Computed properties of NbMoInC (P-3m1)

NbMoInC was derived from NbVInC (P-3m1; itself a constructed crystal) by replacing V by Mo.

We optimised the atoms and lattice with plane-wave r2SCAN in our DFT code, keeping the symmetry. We then ran RPA@r2SCAN (VASP) on the result. For comparison we relaxed it with PBEsol (our DFT code) and the machine-learned potential SevenNet-l3i5.

Computing times, on virtual CPUs of a shared AMD EPYC server
Method | k-points | One run
r2SCAN (our DFT code) | 15×15×3 | 46 s on 1 CPU
PBEsol (our DFT code) | 15×15×3 | 36 s on 1 CPU
r2SCAN+SOC (our DFT code) | 15×15×3 | 78 s on 4 CPUs
RPA@r2SCAN (VASP) | n/a | not given
SevenNet-l3i5 | n/a | under 1 s on 1 CPU
One run is the wall time to compute the 8-atom cell from scratch, at fixed geometry with those k-points, plus any analysis of its bands, orbitals and charges, which differs between methods. The RPA's time for a cell covers about twenty starts of its program, on the primitive cell and several k-meshes, which count as one run.

The formation energy's elemental references include diamond-cubic C. The RPA's numerical error is about 5 meV per atom in a crystal with a clear gap and 15 in one without, or at times three times that, so it doesn't resolve smaller differences. The density of states is a broadened average over interpolated bands, and can be 20% or more from the value at the Fermi level itself.

Property | r2SCAN | PBEsol | RPA@r2SCAN | SevenNet-l3i5
Formation energy (eV/atom) | −0.300 | −0.293 | −0.277 | −0.245
Volume per atom (Å³) | 15.21 | 14.90 | n/a | 15.61
Bulk modulus (GPa) | 172 | 177 | n/a | 162
Density of states at E_F (states/eV per atom) | 0.50 | 0.52 | n/a | n/a
Shear modulus (GPa) | 94 | 98 | n/a | 58
Debye temperature from elasticity (K) | 442 | 448 | n/a | 351
Highest phonon at Γ (cm⁻¹) | n/a | 662 | n/a | 543

It has no band gap in r2SCAN, and the states at the Fermi level are mainly Mo d and Nb d.

At 0 K, PBEsol finds no imaginary vibration at the zone centre.

The crystal is trigonal (P-3m1). Its primitive cell in extended XYZ format, in Å:
8
Lattice="3.1489 0 0 -1.5745 2.7271 0 0 0 14.1699" pbc="T T T"
C 0 0 0
C 0 0 7.085
Mo 0 1.818 5.977
Mo 1.574 0.909 8.193
Nb 0 1.818 1.204
Nb 1.574 0.909 12.965
In 0 1.818 10.527
In 1.574 0.909 3.643